Relaxed crystal structures

HAsO3 (P21/c), relaxed in r2SCAN+rVV10:
{"group": "P2_1/c", "cell": {"a": 6.104, "b": 8.129, "c": 5.019, "beta": 111.29}, "sites": [["H", "4e", 0.1501, 0.0736, 0.2473], ["As", "4e", 0.2553, 0.6881, 0.9087], ["O", "4e", 0.0592, 0.6974, 0.5177], ["O", "4e", 0.2437, 0.0213, 0.4306], ["O", "4e", 0.4455, 0.7044, 0.2854]]}

ScSbTe3 (Pnma), relaxed in r2SCAN+rVV10:
{"group": "Pnma", "cell": {"a": 10.54, "b": 4.187, "c": 14.708}, "sites": [["Sc", "4c", 0.1518, 0.25, 0.0357], ["Sb", "4c", 0.047, 0.25, 0.6447], ["Te", "4c", 0.1666, 0.25, 0.4688], ["Te", "4c", 0.2885, 0.25, 0.2102], ["Te", "4c", 0.4944, 0.25, 0.6212]]}

ScSbTe3 (R3m), relaxed in r2SCAN+rVV10:
{"group": "R3m", "cell": {"a": 4.199, "c": 30.612}, "sites": [["Sc", "3a", 0, 0, 0.6062], ["Sb", "3a", 0, 0, 0.4018], ["Te", "3a", 0, 0, -0.0019], ["Te", "3a", 0, 0, 0.7899], ["Te", "3a", 0, 0, 0.2229]]}

HAsO3 (P-1), relaxed in r2SCAN+rVV10:
{"group": "P-1", "cell": {"a": 5.485, "b": 5.465, "c": 8.427, "alpha": 90.36, "beta": 121.17, "gamma": 83.02}, "sites": [["As", "1a", 0, 0, 0], ["As", "1c", 0, 0.5, 0], ["As", "2i", 0.0523, 0.247, 0.3414], ["O", "2i", 0.7495, 0.2811, 0.9497], ["O", "2i", 0.2553, 0.2195, 0.0498], ["O", "2i", 0.0861, -0.0169, 0.2475], ["O", "2i", 0.1143, 0.493, 0.2539], ["O", "2i", 0.732, 0.3115, 0.3318], ["O", "2i", 0.3011, 0.1967, 0.5715], ["H", "2i", 0.5624, 0.2518, 0.2194], ["H", "2i", 0.3537, 0.3507, 0.6337]]}
